Relaxed surfaces of SrFe2OS2 (Pmmn)

Miller indices refer to the conventional cell with roughly a = 4.0 Å, b = 9.7 Å, c = 6.5 Å. A slab's termination, or an adsorbate's site, needn't be the most stable one. Unless it was free, the lattice is the bulk crystal's, which may come from another functional.

A (031) slab (32 Fe, 16 O, 32 S and 16 Sr atoms, net moment 0.7 μB), relaxed in r2SCAN with the first 36 atoms held:
96
Lattice="7.7155 0 0 0.3862 21.0876 0 0 0 26.4229" pbc="T T F"
Sr 1.218 18.405 11.145
Sr 5.076 18.405 11.145
Fe 3.041 14.192 11.352
Fe 6.899 14.192 11.352
Fe 2.783 0.237 11.566
Fe 6.641 0.237 11.566
Fe 0.946 2.116 12.095
Fe 4.803 2.116 12.095
Fe 1.074 9.249 12.31
Fe 4.932 9.249 12.31
Sr 2.897 5.036 12.516
Sr 6.755 5.036 12.516
S 3.021 10.473 12.929
S 6.879 10.473 12.929
S 1.223 21.054 12.911
S 5.08 21.054 12.911
O 0.984 3.627 13.2
O 4.842 3.627 13.2
O 3.003 14.125 13.223
O 6.86 14.125 13.223
S 0.965 7.279 13.494
S 4.823 7.279 13.494
S 3.15 17.785 13.512
S 7.008 17.785 13.512
Sr 1.09 12.716 13.907
Sr 4.947 12.716 13.907
Fe 2.912 8.503 14.113
Fe 6.77 8.503 14.113
Fe 3.041 15.636 14.328
Fe 6.899 15.636 14.328
Fe 1.203 17.515 14.857
Fe 5.061 17.515 14.857
Fe 0.946 3.56 15.071
Fe 4.803 3.56 15.071
Sr 3.154 20.435 15.278
Sr 7.012 20.435 15.278
S 0.83 0.104 7.813
S 4.688 0.098 7.81
O 2.879 4.341 7.866
O 6.727 4.365 7.869
S 3 8.087 7.964
S 6.867 8.063 7.972
Sr 0.95 3.067 8.356
Sr 4.803 3.059 8.359
Fe 2.91 5.889 8.766
Fe 6.763 5.873 8.824
Fe 3.143 20.607 8.772
Fe 7.001 20.606 8.771
Fe 1.054 7.854 9.228
Fe 4.899 7.871 9.186
Sr 3.011 10.68 9.918
Sr 6.866 10.654 9.925
Fe 1.243 15.05 9.882
Fe 5.085 15.056 9.908
S 3.151 16.191 9.998
S 7.013 16.181 9.997
S 0.96 5.747 10.166
S 4.821 5.78 10.176
O 1.102 9.322 10.422
O 4.936 9.305 10.405
O 3.144 19.781 10.462
O 7.001 19.781 10.462
S 1.09 12.922 10.62
S 4.964 12.916 10.624
S 2.896 2.401 10.783
S 6.754 2.402 10.781
S 1.09 15.351 15.64
S 4.948 15.35 15.642
S 2.897 4.83 15.803
S 6.738 4.836 15.799
O 2.885 8.43 16.001
O 6.766 8.447 16.018
O 1.229 19.058 15.961
O 5.087 19.058 15.961
S 6.881 11.972 16.247
S 3.026 12.005 16.257
S 0.835 1.561 16.425
S 4.689 1.571 16.426
Fe 2.744 2.702 16.541
Fe 6.617 2.696 16.515
Sr 0.975 7.072 16.505
Sr 4.836 7.098 16.497
Fe 2.933 9.898 17.195
Fe 6.803 9.881 17.237
Fe 4.938 11.879 17.599
Fe 1.076 11.863 17.657
Fe 1.23 18.233 17.651
Fe 5.087 18.234 17.652
Sr 3.036 14.685 18.067
Sr 6.899 14.693 18.064
S 0.986 9.665 18.459
S 4.835 9.689 18.451
O 1.108 13.411 18.557
O 4.975 13.387 18.554
S 3.157 17.648 18.61
S 7.014 17.654 18.613

A (021) slab (24 Fe, 12 O, 24 S and 12 Sr atoms), relaxed in r2SCAN:
72
Lattice="7.7155 0 0 0.2574 15.6444 0 0 0 25.3977" pbc="T T F"
S 3.006 9.035 7.723
S 6.864 9.035 7.723
S 2.869 1.726 8.191
S 6.727 1.726 8.191
O 2.864 5.415 8.242
O 6.722 5.415 8.242
Fe 0.95 0.598 8.276
Fe 4.808 0.598 8.276
Sr 0.941 4.21 8.919
Sr 4.799 4.21 8.919
Fe 2.903 7.048 8.954
Fe 6.761 7.048 8.954
Fe 1.049 9.026 8.981
Fe 4.906 9.026 8.981
Sr 3.008 11.891 9.17
Sr 6.865 11.891 9.17
S 1.083 14.238 9.338
S 4.94 14.238 9.338
Fe 3.017 15.602 9.823
Fe 6.874 15.602 9.823
O 1.089 10.654 9.915
O 4.947 10.654 9.915
S 0.955 7.132 10.307
S 4.813 7.132 10.307
S 2.893 3.89 11.443
S 6.751 3.89 11.443
O 2.752 0.216 11.702
O 6.609 0.216 11.702
Fe 1.089 10.925 11.805
Fe 4.947 10.925 11.805
S 3.028 12.229 12.144
S 6.885 12.229 12.144
Fe 2.784 1.887 12.572
Fe 6.641 1.887 12.572
Sr 1.092 14.629 12.601
Sr 4.949 14.629 12.601
Fe 0.945 3.841 12.826
Fe 4.803 3.841 12.826
Sr 2.895 6.743 12.797
Sr 6.753 6.743 12.797
S 0.959 9.144 13.253
S 4.817 9.144 13.253
Fe 2.897 10.448 13.592
Fe 6.755 10.448 13.592
O 0.977 5.512 13.696
O 4.835 5.512 13.696
S 0.836 1.838 13.955
S 4.694 1.838 13.955
S 3.031 14.241 15.091
S 6.889 14.241 15.091
O 2.897 10.719 15.483
O 6.755 10.719 15.483
Fe 0.97 5.77 15.574
Fe 4.827 5.77 15.574
S 2.904 7.135 16.059
S 6.762 7.135 16.059
Sr 0.979 9.481 16.227
Sr 4.837 9.481 16.227
Fe 2.938 12.346 16.416
Fe 6.796 12.346 16.416
Fe 1.083 14.324 16.443
Fe 4.941 14.324 16.443
Sr 2.788 1.518 16.479
Sr 6.646 1.518 16.479
Fe 2.779 5.13 17.122
Fe 6.637 5.13 17.122
O 0.865 0.313 17.155
O 4.723 0.313 17.155
S 0.86 4.002 17.207
S 4.717 4.002 17.207
S 0.981 12.338 17.675
S 4.838 12.338 17.675

A (011) slab (24 Fe, 12 O, 24 S and 12 Sr atoms), relaxed in r2SCAN:
72
Lattice="7.7155 0 0 0.1287 11.1706 0 0 0 29.1022" pbc="T T F"
S 0.97 4.219 7.461
S 4.827 4.219 7.461
S 3.005 10.015 7.758
S 6.862 10.015 7.758
Fe 2.898 5.34 7.868
Fe 6.756 5.34 7.868
Sr 2.886 1.925 8.291
Sr 6.744 1.925 8.291
Fe 1.056 10.333 9.021
Fe 4.914 10.333 9.021
O 2.899 6.525 9.264
O 6.757 6.525 9.264
O 0.97 1.02 9.427
O 4.827 1.02 9.427
Fe 2.886 8.445 9.439
Fe 6.744 8.445 9.439
Sr 0.97 5.735 10.643
Sr 4.828 5.735 10.643
S 0.949 8.824 10.791
S 4.807 8.824 10.791
S 2.903 3.287 11.006
S 6.761 3.287 11.006
Fe 0.958 1.912 11.089
Fe 4.816 1.912 11.089
S 0.844 0.75 13.047
S 4.701 0.75 13.047
Fe 2.792 2.113 12.993
Fe 6.65 2.113 12.993
S 2.892 6.301 13.011
S 6.75 6.301 13.011
Sr 2.893 9.455 13.124
Sr 6.751 9.455 13.124
Fe 0.945 6.743 14.299
Fe 4.802 6.743 14.299
O 0.982 8.607 14.465
O 4.84 8.607 14.465
O 2.747 2.995 14.637
O 6.604 2.995 14.637
Fe 2.784 4.859 14.803
Fe 6.642 4.859 14.803
Sr 0.836 2.147 15.978
Sr 4.693 2.147 15.978
S 0.837 5.301 16.091
S 4.695 5.301 16.091
Fe 0.937 9.489 16.109
Fe 4.795 9.489 16.109
S 2.885 10.852 16.055
S 6.743 10.852 16.055
Fe 2.771 9.69 18.013
Fe 6.629 9.69 18.013
S 0.826 8.315 18.097
S 4.684 8.315 18.097
S 2.78 2.778 18.311
S 6.637 2.778 18.311
Sr 2.759 5.867 18.459
Sr 6.616 5.867 18.459
Fe 0.843 3.157 19.663
Fe 4.7 3.157 19.663
O 2.759 10.581 19.676
O 6.617 10.581 19.676
O 0.83 5.077 19.839
O 4.687 5.077 19.839
Fe 2.673 1.269 20.081
Fe 6.531 1.269 20.081
Sr 0.843 9.677 20.811
Sr 4.701 9.677 20.811
Fe 0.831 6.262 21.234
Fe 4.689 6.262 21.234
S 0.724 1.587 21.344
S 4.582 1.587 21.344
S 2.759 7.383 21.641
S 6.617 7.383 21.641
